Relaxed crystal structures

Mg3Ni20B6 (Fm-3m), relaxed in PBEsol:
{"group": "Fm-3m", "cell": {"a": 10.447}, "sites": [["Mg", "4a", 0, 0, 0], ["Mg", "8c", 0.25, 0.25, 0.25], ["Ni", "32f", 0.3854, 0.3854, 0.3854], ["Ni", "48h", 0, 0.1704, 0.1704], ["B", "24e", 0.2708, 0, 0]]}

Li2MgNiO4 (P2/c), relaxed in r2SCAN:
{"group": "P2/c", "cell": {"a": 5.008, "b": 5.76, "c": 4.928, "beta": 109.12}, "sites": [["Ni", "2e", 0, 0.1218, 0.25], ["Mg", "2e", 0, 0.6217, 0.25], ["Li", "2f", 0.5, 0.3647, 0.25], ["Li", "2f", 0.5, 0.8709, 0.25], ["O", "4g", 0.7834, 0.1108, 0.497], ["O", "4g", 0.7681, 0.6472, 0.5232]]}

Li3MgNiO2F3 (I4mm), relaxed in r2SCAN:
{"group": "I4mm", "cell": {"a": 2.904, "c": 20.366}, "sites": [["Ni", "2a", 0, 0, 0], ["O", "2a", 0, 0, 0.4977], ["Mg", "2a", 0, 0, 0.6003], ["O", "2a", 0, 0, 0.1026], ["Li", "2a", 0, 0, 0.2028], ["F", "2a", 0, 0, 0.7032], ["Li", "2a", 0, 0, 0.8], ["F", "2a", 0, 0, 0.2991], ["Li", "2a", 0, 0, 0.399], ["F", "2a", 0, 0, 0.8948]]}

Li3MgNiO2F3 (P4/nmm), relaxed in r2SCAN:
{"group": "P4/nmm", "origin": 2, "cell": {"a": 2.915, "c": 20.2}, "sites": [["Ni", "2c", 0.25, 0.25, 0.0519], ["O", "2c", 0.25, 0.25, 0.157], ["Li", "2c", 0.25, 0.25, 0.2567], ["F", "2c", 0.25, 0.25, 0.3547], ["Li", "2c", 0.25, 0.25, 0.4516], ["F", "2c", 0.25, 0.25, 0.5483], ["Li", "2c", 0.25, 0.25, 0.6449], ["F", "2c", 0.25, 0.25, 0.7415], ["Mg", "2c", 0.25, 0.25, 0.8458], ["O", "2c", 0.25, 0.25, 0.9488]]}

Li3MgNiO2F3 (P2/m), relaxed in r2SCAN:
{"group": "P2/m", "cell": {"a": 6.536, "b": 4.076, "c": 6.514, "beta": 90.04}, "sites": [["Ni", "2m", 0.1931, 0, 0.0954], ["O", "2n", 0.2039, 0.5, 0.099], ["Mg", "2n", 0.9034, 0.5, 0.1971], ["O", "2m", 0.9006, 0, 0.2059], ["Li", "1e", 0.5, 0.5, 0], ["F", "1d", 0.5, 0, 0], ["Li", "1c", 0, 0, 0.5], ["F", "1f", 0, 0.5, 0.5], ["Li", "2n", 0.3145, 0.5, 0.3786], ["F", "2m", 0.3132, 0, 0.3985], ["Li", "2m", 0.6128, 0, 0.309], ["F", "2n", 0.6087, 0.5, 0.3107]]}
